Relaxed structures from a DFT study of an adlayer of dmap on Al/Ni-terminated NiAl(110)

They can include metastable forms and reference structures, such as a clean host or a free molecule. Learned potentials proposed many of the starting structures, and made any amorphous part.

A slab (Al32C15H36N3Ni32O3), relaxed in rev-vdW-DF2 with the first 32 atoms held:
121
Lattice="9.9787 0 0 -3.3262 9.408 0 0 0 27.5" pbc="T T F"
Ni 0 0 6
Al 2.495 0 6
Ni 4.989 0 6
Al 7.484 0 6
Al -0.832 2.352 6
Ni 1.663 2.352 6
Al 4.158 2.352 6
Ni 6.652 2.352 6
Ni -1.663 4.704 6
Al 0.832 4.704 6
Ni 3.326 4.704 6
Al 5.821 4.704 6
Al -2.495 7.056 6
Ni 0 7.056 6
Al 2.495 7.056 6
Ni 4.989 7.056 6
Al 0.832 1.176 8.037
Ni 3.326 1.176 8.037
Al 5.821 1.176 8.037
Ni 8.316 1.176 8.037
Ni 0 3.528 8.037
Al 2.495 3.528 8.037
Ni 4.989 3.528 8.037
Al 7.484 3.528 8.037
Al -0.832 5.88 8.037
Ni 1.663 5.88 8.037
Al 4.158 5.88 8.037
Ni 6.653 5.88 8.037
Ni -1.663 8.232 8.037
Al 0.832 8.232 8.037
Ni 3.326 8.232 8.037
Al 5.821 8.232 8.037
Al 2.507 0.025 10.008
Al 9.148 2.344 9.997
Al 4.161 2.352 10.023
Ni 6.657 2.364 10.016
Al 0.835 4.704 10.031
Ni 3.322 4.698 10.017
Al 2.505 7.045 10.021
Ni -0.012 7.053 10.046
Ni 1.685 9.394 9.985
Al 4.164 9.397 10.038
Ni 1.667 2.36 10.123
Al 5.811 4.702 10.064
Ni 8.279 4.705 10.11
Al 7.481 7.044 10.102
Ni 5.019 7.075 10.108
Ni 6.645 9.38 10.1
Ni 3.419 1.149 11.912
Ni 8.349 1.205 11.898
Ni -0.094 3.532 11.866
Ni 1.689 5.873 11.948
Ni 3.329 8.194 11.934
Ni -1.598 8.371 11.908
Ni 4.961 3.477 11.961
Ni 6.562 5.82 12.016
Al 5.85 1.145 12.084
Al 4.136 5.825 12.144
Al 0.876 8.232 12.107
Al 0.854 1.23 12.248
Al -0.757 5.88 12.155
Al 2.476 3.523 12.27
Al 7.438 3.459 12.388
Al 5.819 8.27 12.448
O 1.667 2.353 13.624
O -1.808 6.071 13.611
O 5.865 8.552 14.207
H 3.361 7.718 14.532
H 8.657 1.619 14.595
N 7.486 3.403 14.621
H -0.461 3.903 14.588
H 6.908 1.371 14.701
H 5.908 4.811 14.819
H 2.262 0.059 14.856
H 3.701 1.107 14.938
H 5.427 3.107 14.903
H 0.57 6.193 14.9
C 7.733 2.009 15.045
C -1.554 5.728 14.968
C 1.808 2.15 15.057
C -1.368 4.224 15.132
H 5.603 6.714 15.125
H 3.292 3.693 15.163
C 6.199 3.828 15.207
C 2.688 0.948 15.343
C 5.389 7.789 15.297
H 0.788 1.946 15.433
H 1.635 4.274 15.431
H -0.464 7.547 15.41
C -0.321 6.461 15.492
C 3.877 7.92 15.485
H 7.547 6.044 15.557
C 2.341 3.446 15.669
H 3.596 8.932 15.815
H 7.797 1.959 16.15
H -1.229 4 16.21
H 3.513 7.194 16.227
H 6.268 3.857 16.311
H -2.719 8.131 16.267
H 2.764 0.776 16.428
H -0.129 6.212 16.548
C 6.196 8.217 16.536
H 6.01 9.299 16.727
H 4.145 4.793 17.009
N 2.606 3.352 17.103
H 2.564 5.456 17.519
H 0.97 2.098 17.586
C 3.239 4.57 17.588
N 5.936 7.41 17.734
H 0.629 3.85 17.777
H -2.103 6.599 17.84
C 1.412 3.061 17.882
H 4.015 8.217 18.076
C 7.153 7.122 18.48
H 3.526 4.445 18.643
C 4.946 8.014 18.616
H 1.681 2.994 18.946
H -2.334 8.041 18.877
H 5.307 8.976 19.053
H 6.917 6.471 19.335
H 4.719 7.328 19.446

A slab (Al32C15H36N3Ni32O3), relaxed in rev-vdW-DF2 with the first 32 atoms held:
121
Lattice="9.9787 0 0 -3.3262 9.408 0 0 0 27.5" pbc="T T F"
Ni 0 0 6
Al 2.495 0 6
Ni 4.989 0 6
Al 7.484 0 6
Al -0.832 2.352 6
Ni 1.663 2.352 6
Al 4.158 2.352 6
Ni 6.652 2.352 6
Ni -1.663 4.704 6
Al 0.832 4.704 6
Ni 3.326 4.704 6
Al 5.821 4.704 6
Al -2.495 7.056 6
Ni 0 7.056 6
Al 2.495 7.056 6
Ni 4.989 7.056 6
Al 0.832 1.176 8.037
Ni 3.326 1.176 8.037
Al 5.821 1.176 8.037
Ni 8.316 1.176 8.037
Ni 0 3.528 8.037
Al 2.495 3.528 8.037
Ni 4.989 3.528 8.037
Al 7.484 3.528 8.037
Al -0.832 5.88 8.037
Ni 1.663 5.88 8.037
Al 4.158 5.88 8.037
Ni 6.653 5.88 8.037
Ni -1.663 8.232 8.037
Al 0.832 8.232 8.037
Ni 3.326 8.232 8.037
Al 5.821 8.232 8.037
Al 2.507 0.003 10.036
Ni 6.648 2.328 10.049
Al 4.168 2.376 10.019
Al 5.822 4.698 10.024
Ni 8.313 4.675 10.016
Ni 3.336 4.758 10.048
Al 7.469 7.041 10.014
Al 2.472 7.07 10.043
Al 4.164 9.399 10.029
Ni 0.024 0.018 10.071
Al -0.818 2.349 10.056
Ni 1.654 2.331 10.077
Al 0.829 4.691 10.062
Ni 4.96 7.021 10.051
Ni 0.007 7.069 10.075
Ni 5.015 0.031 10.155
Ni 8.26 1.147 11.915
Ni 3.383 1.252 11.936
Ni 6.632 5.862 11.95
Ni -1.697 8.172 11.942
Ni 3.389 8.237 11.923
Ni 5.004 3.54 11.955
Ni -0.035 3.556 12.017
Ni 1.693 5.818 11.972
Al 7.44 3.545 12.089
Al 2.542 3.557 12.075
Al -0.878 5.847 12.08
Al 5.827 8.215 12.082
Al 0.953 1.085 12.225
Al 0.702 8.329 12.161
Al 4.207 5.874 12.385
Al 5.848 1.215 12.551
O 1.724 7.408 13.361
O 0.159 2.04 13.539
O 6.027 0.861 14.297
N 4.023 6.121 14.634
H 3.598 1.902 14.678
H -0.769 4.167 14.731
H 2.159 5.15 14.701
H 4.23 8.247 14.697
H 4.27 4.035 14.82
H 5.783 4.974 14.842
C 1.759 7.259 14.785
C 0.323 2.328 14.933
H 5.748 7.309 14.862
H -0.104 6.157 15.03
H 1.31 2.824 15.059
C 2.622 6.058 15.13
C 4.683 7.345 15.134
H -0.285 7.926 15.073
H 8.219 2.775 15.24
C 4.74 4.955 15.189
H 2.207 8.189 15.17
H 9.394 0.446 15.339
H 5.94 2.662 15.302
H 1.198 0.401 15.417
C 5.614 1.608 15.426
C -0.784 3.27 15.367
C 0.365 7.091 15.375
C 4.102 1.575 15.602
C 0.299 1 15.702
H 3.772 0.545 15.815
H 2.647 5.948 16.234
H 4.594 7.383 16.237
H 4.705 4.975 16.295
H 3.8 2.211 16.445
H -0.674 3.562 16.421
H 7.405 0.997 16.502
H 0.417 7.069 16.476
C 6.307 1.032 16.673
H 2.634 9.399 16.788
N 0.166 1.147 17.15
H 6.627 3.616 17.178
H 1.443 2.823 17.306
H 5.714 8.786 17.387
H -2.5 8.569 17.623
H 2.226 1.276 17.744
C 1.274 1.848 17.784
C 6.619 9.263 17.784
N 5.971 1.748 17.906
C 6.744 2.974 18.062
H 7.831 2.772 18.195
H 1.028 2.027 18.842
H 6.38 3.53 18.939
H 6.49 9.399 18.868
H 5.486 0.011 18.982
C 6.121 0.904 19.08
H 7.172 0.569 19.245
H 5.801 1.457 19.977

A slab (Al32C15H36N3Ni32O3), relaxed in rev-vdW-DF2 with the first 32 atoms held:
121
Lattice="9.9787 0 0 -3.3262 9.408 0 0 0 27.5" pbc="T T F"
Ni 0 0 6
Al 2.495 0 6
Ni 4.989 0 6
Al 7.484 0 6
Al -0.832 2.352 6
Ni 1.663 2.352 6
Al 4.158 2.352 6
Ni 6.652 2.352 6
Ni -1.663 4.704 6
Al 0.832 4.704 6
Ni 3.326 4.704 6
Al 5.821 4.704 6
Al -2.495 7.056 6
Ni 0 7.056 6
Al 2.495 7.056 6
Ni 4.989 7.056 6
Al 0.832 1.176 8.037
Ni 3.326 1.176 8.037
Al 5.821 1.176 8.037
Ni 8.316 1.176 8.037
Ni 0 3.528 8.037
Al 2.495 3.528 8.037
Ni 4.989 3.528 8.037
Al 7.484 3.528 8.037
Al -0.832 5.88 8.037
Ni 1.663 5.88 8.037
Al 4.158 5.88 8.037
Ni 6.653 5.88 8.037
Ni -1.663 8.232 8.037
Al 0.832 8.232 8.037
Ni 3.326 8.232 8.037
Al 5.821 8.232 8.037
Al 2.506 0.008 10.035
Al 4.172 2.349 10.037
Al -0.818 2.373 9.979
Ni 6.67 2.361 10.005
Al 0.826 4.701 10.026
Ni 3.313 4.676 9.996
Al 5.809 4.69 10.026
Ni -0.004 7.056 10.005
Ni 1.691 9.388 10.036
Ni -0.003 0.009 10.063
Ni 1.69 2.335 10.124
Ni 8.273 4.705 10.124
Al 2.503 7.048 10.06
Ni 4.993 7.089 10.105
Al 7.477 7.052 10.055
Al 4.173 9.402 10.106
Ni 3.442 1.134 11.932
Ni 8.389 1.375 11.915
Ni -0.045 3.522 11.868
Ni 6.538 5.857 11.92
Ni -1.655 8.27 11.937
Ni 5.025 3.509 11.971
Ni 1.651 5.818 11.961
Ni 3.276 8.171 12.041
Al 5.879 1.19 12.067
Al 4.11 5.776 12.087
Al 0.829 8.186 12.118
Al -0.815 5.925 12.157
Al 0.846 1.194 12.255
Al 2.487 3.496 12.279
Al 5.862 8.267 12.293
Al 7.467 3.555 12.702
O 1.862 2.128 13.622
O -1.727 5.164 13.608
O 4.785 8.345 13.771
H 2.627 7.357 14.597
H 5.035 6.476 14.653
H 6.533 1.128 14.769
H 8.295 1.287 14.757
H 5.153 3.064 14.844
H -0.702 9.225 14.788
N 7.244 3.112 14.913
H 0.559 5.561 14.894
C 4.739 7.514 14.933
H 3.925 1.012 14.981
C 1.927 1.841 15.043
C -1.585 5.276 15.037
H -0.356 7.06 15.123
C 7.375 1.681 15.211
H -0.689 3.335 15.249
C 2.92 0.727 15.331
H 0.912 1.503 15.332
H 3.194 3.544 15.338
H 5.823 4.658 15.26
H 6.729 8.162 15.309
C 5.94 3.579 15.415
H 7.521 5.832 15.425
C -0.304 6.001 15.416
C 8.358 3.845 15.546
C 3.307 7.487 15.456
H 1.47 3.887 15.558
C 2.265 3.142 15.775
C 5.806 8.055 15.906
H 3.042 8.425 15.971
H 3.134 6.643 16.139
H 5.511 9.08 16.23
H 7.377 1.517 16.307
H 2.967 0.526 16.412
H 5.84 3.348 16.493
H -0.134 5.945 16.504
H 8.269 3.812 16.651
H -1.791 7.661 16.862
N 6.134 7.224 17.072
N 2.474 2.972 17.212
H 3.944 4.474 17.288
H 0.864 1.634 17.501
C -2.568 7.653 17.635
C 3.02 4.181 17.806
H 2.31 5.041 17.757
H 4.16 6.917 17.782
C 1.262 2.572 17.912
H 0.46 3.345 17.851
C 5.129 7.287 18.128
H -2.626 8.678 18.071
H -2.263 6.964 18.438
H 4.988 8.328 18.503
H 3.258 4.001 18.866
H 1.492 2.405 18.975
H 5.453 6.663 18.974

A slab (Al32C20H48N4Ni32O4), relaxed in rev-vdW-DF2 with the first 32 atoms held:
140
Lattice="9.9787 0 0 -3.3262 9.408 0 0 0 27.5" pbc="T T F"
Ni 0 0 6
Al 2.495 0 6
Ni 4.989 0 6
Al 7.484 0 6
Al -0.832 2.352 6
Ni 1.663 2.352 6
Al 4.158 2.352 6
Ni 6.652 2.352 6
Ni -1.663 4.704 6
Al 0.832 4.704 6
Ni 3.326 4.704 6
Al 5.821 4.704 6
Al -2.495 7.056 6
Ni 0 7.056 6
Al 2.495 7.056 6
Ni 4.989 7.056 6
Al 0.832 1.176 8.037
Ni 3.326 1.176 8.037
Al 5.821 1.176 8.037
Ni 8.316 1.176 8.037
Ni 0 3.528 8.037
Al 2.495 3.528 8.037
Ni 4.989 3.528 8.037
Al 7.484 3.528 8.037
Al -0.832 5.88 8.037
Ni 1.663 5.88 8.037
Al 4.158 5.88 8.037
Ni 6.653 5.88 8.037
Ni -1.663 8.232 8.037
Al 0.832 8.232 8.037
Ni 3.326 8.232 8.037
Al 5.821 8.232 8.037
Al 2.496 0.005 10.03
Al 7.484 0.006 10.037
Al 4.16 2.344 10.032
Al -0.823 2.353 10.048
Ni 1.667 2.36 10.022
Al 0.824 4.704 10.019
Ni 8.298 4.69 10.041
Al -2.493 7.056 10.013
Ni 0.014 7.073 10.037
Al 2.497 7.052 10.03
Ni 4.99 7.063 10.023
Ni 1.647 9.381 10.026
Ni 0.003 0 10.11
Ni 6.674 2.388 10.099
Ni 3.317 4.69 10.116
Al 5.812 4.711 10.056
Ni 3.32 1.155 11.939
Ni 8.247 1.245 11.924
Ni 0.015 3.544 11.946
Ni 5.05 3.459 11.92
Ni 1.603 5.915 11.889
Ni 6.662 5.923 11.933
Ni -1.594 8.186 11.883
Ni 3.32 8.207 11.936
Al 5.798 1.129 12.099
Al -0.839 5.867 12.114
Al 0.868 1.191 12.216
Al 2.47 3.51 12.245
Al 4.148 5.892 12.209
Al 5.826 8.223 12.214
Al 7.5 3.569 12.579
Al 0.838 8.221 12.609
O 9.764 0.194 13.458
O 3.601 4.5 13.476
O 7.237 3.533 14.326
O 0.669 8.018 14.355
H 7.591 1.263 14.694
H 4.871 1.226 14.793
H -0.622 5.43 14.833
H 4.323 8.892 14.839
C 9.575 0.407 14.892
C 3.803 4.461 14.931
H 5.321 5.987 14.878
H 0.055 1.39 15.114
H 4.543 3.663 15.109
H 7.673 5.959 15.062
H 3.646 6.604 15.104
C 8.097 0.425 15.195
H 1.705 4.829 15.189
H 2.152 3.103 15.301
H 2.477 8.432 15.256
H -1.955 8.619 15.315
C 4.353 5.8 15.369
H 6.473 7.755 15.412
C 1.394 8.562 15.445
C 7.962 3.868 15.495
C -1.516 5.306 15.465
C 4.442 0.641 15.623
H 3.355 0.819 15.627
H 8.832 3.185 15.602
C 2.463 4.138 15.601
C -3.008 8.705 15.663
H 7.944 0.502 16.279
H -1.264 5.642 16.481
H 4.482 5.82 16.46
H 1.338 6.696 16.515
H 4.865 0.998 16.573
H 6.466 2.712 16.555
C 7.027 3.66 16.702
H 6.296 4.483 16.682
C 1.015 7.743 16.692
H -0.084 7.737 16.752
H 1.266 1.317 16.982
N 2.495 4.316 17.048
N -3.131 8.93 17.103
H 0.49 4.942 17.2
H 3.52 8.453 17.243
H 4.446 3.562 17.332
H 0.713 3.196 17.437
H 8.872 1.984 17.547
H 5.932 7.092 17.527
C 1.211 0.424 17.616
C 1.164 4.189 17.62
H -1.1 9.386 17.646
H 3.172 2.367 17.669
C 3.435 3.442 17.737
H -2.291 7.101 17.875
C 6.76 7.715 17.893
N 7.716 3.692 17.993
N 1.543 8.264 17.956
C 2.975 8.029 18.094
H 3.213 6.942 18.154
C 8.246 2.385 18.351
H 7.433 1.646 18.547
H 0.948 0.749 18.636
H 1.214 4.341 18.709
H 3.463 3.72 18.802
H 6.445 5.161 18.809
H 6.55 7.978 18.943
H -0.236 7.888 19.023
H 3.343 8.519 19.01
C 6.876 4.187 19.075
C 0.846 7.716 19.111
H 1.012 6.623 19.24
H 8.863 2.465 19.259
H 6.041 3.492 19.324
H 7.486 4.314 19.983
H 1.202 8.22 20.024

A slab (Al32C20H48N4Ni32O4), relaxed in rev-vdW-DF2 with the first 32 atoms held:
140
Lattice="9.9787 0 0 -3.3262 9.408 0 0 0 27.5" pbc="T T F"
Ni 0 0 6
Al 2.495 0 6
Ni 4.989 0 6
Al 7.484 0 6
Al -0.832 2.352 6
Ni 1.663 2.352 6
Al 4.158 2.352 6
Ni 6.652 2.352 6
Ni -1.663 4.704 6
Al 0.832 4.704 6
Ni 3.326 4.704 6
Al 5.821 4.704 6
Al -2.495 7.056 6
Ni 0 7.056 6
Al 2.495 7.056 6
Ni 4.989 7.056 6
Al 0.832 1.176 8.037
Ni 3.326 1.176 8.037
Al 5.821 1.176 8.037
Ni 8.316 1.176 8.037
Ni 0 3.528 8.037
Al 2.495 3.528 8.037
Ni 4.989 3.528 8.037
Al 7.484 3.528 8.037
Al -0.832 5.88 8.037
Ni 1.663 5.88 8.037
Al 4.158 5.88 8.037
Ni 6.653 5.88 8.037
Ni -1.663 8.232 8.037
Al 0.832 8.232 8.037
Ni 3.326 8.232 8.037
Al 5.821 8.232 8.037
Al 2.49 0.014 10.042
Al 4.172 2.368 10.045
Ni -1.65 4.675 10.007
Al 0.853 4.736 10.007
Al 5.816 4.691 10.033
Al 2.484 7.045 10.039
Al 7.471 7.035 10.006
Ni 0.009 7.086 10.047
Ni 1.623 9.397 10.033
Al 4.132 9.384 10.042
Al -0.802 2.352 10.053
Ni 1.69 2.399 10.055
Ni 6.7 2.364 10.074
Ni 3.326 4.691 10.051
Ni 4.967 7.043 10.135
Ni 6.624 9.392 10.086
Ni 3.314 1.231 11.946
Ni 8.209 1.217 11.91
Ni 0.117 3.604 11.895
Ni 6.704 5.805 11.9
Ni -1.688 8.18 11.872
Ni 3.132 8.258 11.93
Ni 4.974 3.575 11.982
Ni 1.684 5.862 11.958
Al 0.875 1.163 12.104
Al 5.755 1.208 12.087
Al -0.81 5.866 12.087
Al 4.162 5.915 12.26
Al 5.803 8.226 12.251
Al 7.533 3.549 12.382
Al 0.738 8.233 12.612
Al 2.515 3.531 12.759
O 9.541 0.66 13.398
O 4.802 7.3 13.592
H 0.069 2.444 14.232
H 7.088 6.28 14.309
O 0.348 8.017 14.325
H 7.382 1.249 14.469
O 2.343 3.296 14.524
C -0.455 1.534 14.577
N 7.741 3.311 14.621
H 5.68 2.841 14.769
H 2.533 6.008 14.77
H 7.138 7.968 14.774
H -0.262 4.071 14.859
H 6.073 4.561 14.93
H 5.391 0.62 14.999
C 8.104 1.915 14.971
H -1.541 5.269 15.049
C 5.2 7.01 14.971
C 6.707 6.998 15.051
C 6.403 3.554 15.191
H 4.8 6.004 15.185
H 3.707 1.127 15.256
C -1.27 4.232 15.256
H 1.396 0.824 15.364
H 4.699 9.01 15.521
C 4.51 0.479 15.645
H 1.119 5.414 15.643
C 0.78 8.421 15.605
C 0.361 0.953 15.704
C 2.777 4.026 15.653
H 3.888 4.078 15.66
C 2.218 5.437 15.658
H 1.666 7.822 15.88
C 4.553 8.007 15.934
H 3.46 7.835 15.96
H 9.95 0.007 16.096
H 7.965 1.808 16.064
H 7.059 6.74 16.059
H 6.442 3.438 16.291
H -1.242 8.61 16.28
H -1.267 4.075 16.354
H 0.37 1.671 16.535
H -0.557 6.99 16.516
H 2.54 5.952 16.572
C -0.339 8.082 16.601
H 4.766 0.784 16.672
H 2.556 2.226 16.868
C 2.326 3.307 16.939
H 1.23 3.413 16.991
H 5.467 5.886 17.334
N 5.155 7.976 17.271
H 4.866 3.465 17.616
H 8.188 0.614 17.675
C 5.027 6.688 17.944
N -0.068 8.454 17.989
H 1.814 7.509 18.059
C 4.637 9.041 18.117
N 2.881 3.883 18.169
H 3.979 6.397 18.165
H 3.537 8.982 18.276
H -1.998 9.234 18.302
C 4.193 3.329 18.473
C 0.871 7.542 18.619
H 4.148 2.239 18.701
H 0.472 6.5 18.67
H -1.817 7.53 18.82
C -1.3 8.519 18.76
H 5.582 6.726 18.895
H 1.012 4.156 19.091
H 5.126 8.993 19.102
C 1.986 3.689 19.299
H 4.63 3.851 19.338
H 1.815 2.612 19.535
H 1.092 7.877 19.645
H -1.079 8.85 19.787
H 2.411 4.167 20.196

A slab (Al32C20H48N4Ni32O4), relaxed in rev-vdW-DF2 with the first 32 atoms held:
140
Lattice="9.9787 0 0 -3.3262 9.408 0 0 0 27.5" pbc="T T F"
Ni 0 0 6
Al 2.495 0 6
Ni 4.989 0 6
Al 7.484 0 6
Al -0.832 2.352 6
Ni 1.663 2.352 6
Al 4.158 2.352 6
Ni 6.652 2.352 6
Ni -1.663 4.704 6
Al 0.832 4.704 6
Ni 3.326 4.704 6
Al 5.821 4.704 6
Al -2.495 7.056 6
Ni 0 7.056 6
Al 2.495 7.056 6
Ni 4.989 7.056 6
Al 0.832 1.176 8.037
Ni 3.326 1.176 8.037
Al 5.821 1.176 8.037
Ni 8.316 1.176 8.037
Ni 0 3.528 8.037
Al 2.495 3.528 8.037
Ni 4.989 3.528 8.037
Al 7.484 3.528 8.037
Al -0.832 5.88 8.037
Ni 1.663 5.88 8.037
Al 4.158 5.88 8.037
Ni 6.653 5.88 8.037
Ni -1.663 8.232 8.037
Al 0.832 8.232 8.037
Ni 3.326 8.232 8.037
Al 5.821 8.232 8.037
Al 7.485 0.004 10.021
Al -0.824 2.352 10.041
Ni -1.641 4.699 10.035
Ni 3.323 4.701 10.046
Al 5.815 4.705 10.048
Al -2.487 7.066 10.039
Ni 0.018 7.067 10.019
Al 2.502 7.057 10.012
Ni -3.317 9.4 10.014
Al -0.84 9.391 10.018
Ni 1.633 9.392 10.021
Ni 1.655 2.332 10.13
Al 4.154 2.352 10.065
Ni 6.651 2.362 10.086
Al 0.835 4.686 10.053
Ni 4.999 7.069 10.125
Ni 3.329 1.053 11.918
Ni 8.379 1.124 11.91
Ni 6.73 5.837 11.909
Ni 1.676 5.942 11.906
Ni 3.216 8.295 11.883
Ni -0.111 3.555 11.989
Ni 4.888 3.638 11.998
Ni -1.634 8.262 11.968
Al 5.79 1.182 12.102
Al -0.815 5.925 12.098
Al 2.482 3.543 12.189
Al 7.465 3.504 12.199
Al 4.119 5.95 12.242
Al 0.842 1.162 12.279
Al 5.834 8.234 12.25
Al 0.819 8.174 12.74
O 6.279 2.514 13.435
O 1.301 2.783 13.516
O 4.996 7.067 13.573
H 7.379 6.088 14.483
O 1.062 7.906 14.486
H 6.511 0.062 14.581
H 3.522 0.991 14.559
H 1.606 5.314 14.625
H 8.006 1.005 14.739
H -0.079 4.761 14.747
C 6.205 2.187 14.857
C 1.346 3.158 14.939
C 5.317 6.614 14.916
H 4.993 5.558 14.952
H 7.137 7.76 15.039
H -1.166 9.371 15.01
C 6.972 0.911 15.108
H 5.133 2.031 15.06
C 0.942 4.6 15.136
H 2.401 3.015 15.233
C 6.801 6.718 15.178
H 7.688 3.682 15.324
C 3.123 0.358 15.371
H -0.588 2.381 15.399
H 0.7 1.17 15.525
H 6.002 4.205 15.557
H 3.474 7.511 15.631
C 0.446 2.227 15.749
C 6.701 3.358 15.699
C 0.722 8.605 15.66
C 4.527 7.395 15.964
H 4.973 8.396 16.05
H 1.657 8.987 16.124
H 6.998 0.698 16.184
H 0.931 4.824 16.211
H 7.004 6.407 16.211
H -0.823 7.212 16.159
H 2.95 0.96 16.268
H 3.641 5.009 16.577
C 0.052 7.646 16.664
H 0.745 6.808 16.89
N 6.849 3.006 17.108
H 5.2 1.687 17.206
N 0.453 2.507 17.192
H 2.42 3.29 17.291
N 4.623 6.733 17.271
H 8.407 4.381 17.415
C 3.598 5.716 17.42
H 2.573 6.145 17.446
H 8.615 1.495 17.488
C 5.611 2.562 17.729
H 4.827 3.347 17.744
H 0.116 0.495 17.803
C 1.756 2.615 17.841
C -0.341 1.508 17.89
C 7.445 4.099 17.867
H 6.783 4.991 17.92
N -0.399 8.305 17.894
H 2.264 1.636 17.969
H -2.267 7.336 17.95
H 5.415 8.377 18.311
H 1.473 9.2 18.275
H 3.758 5.154 18.353
C 4.576 7.674 18.381
H 3.631 8.26 18.415
C -1.397 7.515 18.596
H 5.815 2.267 18.77
H 1.605 3.046 18.845
C 0.705 8.609 18.79
H 7.645 3.758 18.896
H -1.002 6.527 18.932
H -0.397 1.762 18.961
H 1.192 7.687 19.187
H 4.664 7.123 19.33
H -1.738 8.062 19.489
H 0.339 9.196 19.647

A slab (Al32C25H60N5Ni32O5), relaxed in rev-vdW-DF2 with the first 32 atoms held:
159
Lattice="9.9787 0 0 -3.3262 9.408 0 0 0 27.5" pbc="T T F"
Ni 0 0 6
Al 2.495 0 6
Ni 4.989 0 6
Al 7.484 0 6
Al -0.832 2.352 6
Ni 1.663 2.352 6
Al 4.158 2.352 6
Ni 6.652 2.352 6
Ni -1.663 4.704 6
Al 0.832 4.704 6
Ni 3.326 4.704 6
Al 5.821 4.704 6
Al -2.495 7.056 6
Ni 0 7.056 6
Al 2.495 7.056 6
Ni 4.989 7.056 6
Al 0.832 1.176 8.037
Ni 3.326 1.176 8.037
Al 5.821 1.176 8.037
Ni 8.316 1.176 8.037
Ni 0 3.528 8.037
Al 2.495 3.528 8.037
Ni 4.989 3.528 8.037
Al 7.484 3.528 8.037
Al -0.832 5.88 8.037
Ni 1.663 5.88 8.037
Al 4.158 5.88 8.037
Ni 6.653 5.88 8.037
Ni -1.663 8.232 8.037
Al 0.832 8.232 8.037
Ni 3.326 8.232 8.037
Al 5.821 8.232 8.037
Al 2.496 0.011 10.042
Al 7.502 0.001 10.038
Al 9.13 2.304 10.006
Al 4.131 2.365 10.045
Al 5.784 4.675 9.993
Al -2.479 7.049 10.045
Ni 0.028 7.07 10.041
Al 2.524 7.096 10.017
Ni 4.995 7.053 10.007
Ni -3.287 9.391 10.033
Ni 5.023 0.077 10.051
Ni 6.627 2.327 10.111
Ni 1.649 2.353 10.066
Ni 8.271 4.649 10.09
Al 0.867 4.687 10.075
Ni 3.315 4.74 10.122
Ni 6.463 5.828 11.849
Ni -0.046 3.293 11.899
Ni 4.92 3.578 11.932
Al -0.717 5.798 11.939
Ni 1.806 6.054 11.94
Ni 3.261 1.202 11.955
Ni 8.341 1.157 11.952
Ni -1.674 8.305 11.969
Ni 3.353 8.267 11.95
Al 0.87 8.303 12.062
Al 5.812 8.259 12.094
Al 2.479 3.517 12.278
Al 7.437 3.524 12.255
Al 5.748 1.195 12.485
Al 4.175 6.007 12.779
Al 0.885 1.019 12.968
O -1.078 6.833 13.364
O 1.582 4.416 13.599
H 6.991 6.249 13.917
O 5.827 1.025 14.242
H -0.54 4.677 14.161
N 7.598 3.752 14.312
H -0.749 2.437 14.428
C -1.957 6.27 14.353
O 4.147 5.874 14.547
H 7.618 1.682 14.64
H 5.841 4.861 14.64
O 1.151 0.91 14.732
C -1.49 4.864 14.676
H 5.651 3.118 14.781
H 1.46 8.263 14.79
H -0.071 9.177 14.817
C 8.236 2.551 14.871
H 2.659 2.409 15.031
C 6.319 3.953 14.994
C 1.504 4.181 15.033
H 3.978 8.459 15.012
H 0.619 3.548 15.179
H 3.619 3.919 15.22
H 0.472 6.063 15.325
H -2.246 8.161 15.259
C 0.885 9.024 15.335
H 8.791 0.332 15.376
C 4.993 0.918 15.391
H 4.273 1.746 15.382
C 2.699 3.399 15.496
H 2.188 6.089 15.617
H 5.678 6.758 15.604
C -1.921 7.162 15.556
C 4.607 6.531 15.725
H -1.317 4.777 15.754
C 1.292 5.494 15.791
H -0.891 7.229 15.924
C 3.869 7.821 15.899
H 8.312 2.667 15.965
C 0.696 1.067 16.079
H 6.517 4.02 16.076
H 2.805 7.653 16.052
C 9.384 0.316 16.291
H 0.523 2.14 16.263
H 0.687 8.661 16.349
H 7.436 6.769 16.37
H 6.266 8.683 16.532
H 6.7 0.4 16.59
H 6.317 2.102 16.642
H 2.654 3.278 16.587
C 5.87 1.094 16.659
H 4.246 8.316 16.794
H -1.224 9.023 16.824
H 5.123 4.789 16.981
H 3.416 5.229 16.987
C 4.426 5.648 17
C 1.724 0.589 17.134
H 8.795 0.73 17.121
H 2.593 1.268 17.178
H -0.211 3.689 17.189
N 1.134 5.32 17.25
H -0.986 5.247 17.635
C -0.059 4.635 17.72
H 0.421 7.285 17.726
H 4.112 2.694 17.764
H 2.197 7.063 17.797
H 6.28 7.521 17.932
N 5.2 0.896 17.953
C 1.234 6.578 17.979
N 4.542 6.356 18.284
N 1.122 0.393 18.458
C 4.743 2.166 18.49
H -0.1 2.096 18.565
H 6.604 5.894 18.634
C 5.897 6.76 18.62
H 3.145 8.718 18.575
H 5.603 2.834 18.737
H 0.07 4.404 18.789
C 6.093 0.278 18.929
H -1.234 7.985 18.86
C 0.727 1.625 19.111
H 3.056 5.089 19.085
H 1.16 6.375 19.059
H 6.972 0.927 19.163
H 1.554 2.37 19.193
C -1.367 8.977 19.315
H 4.158 2.014 19.41
C 4.019 5.531 19.372
H -0.355 9.402 19.494
H 4.711 4.705 19.643
H 5.904 7.213 19.623
H 5.546 0.111 19.871
H 0.366 1.403 20.127
H 3.875 6.154 20.269
H -1.864 8.842 20.288
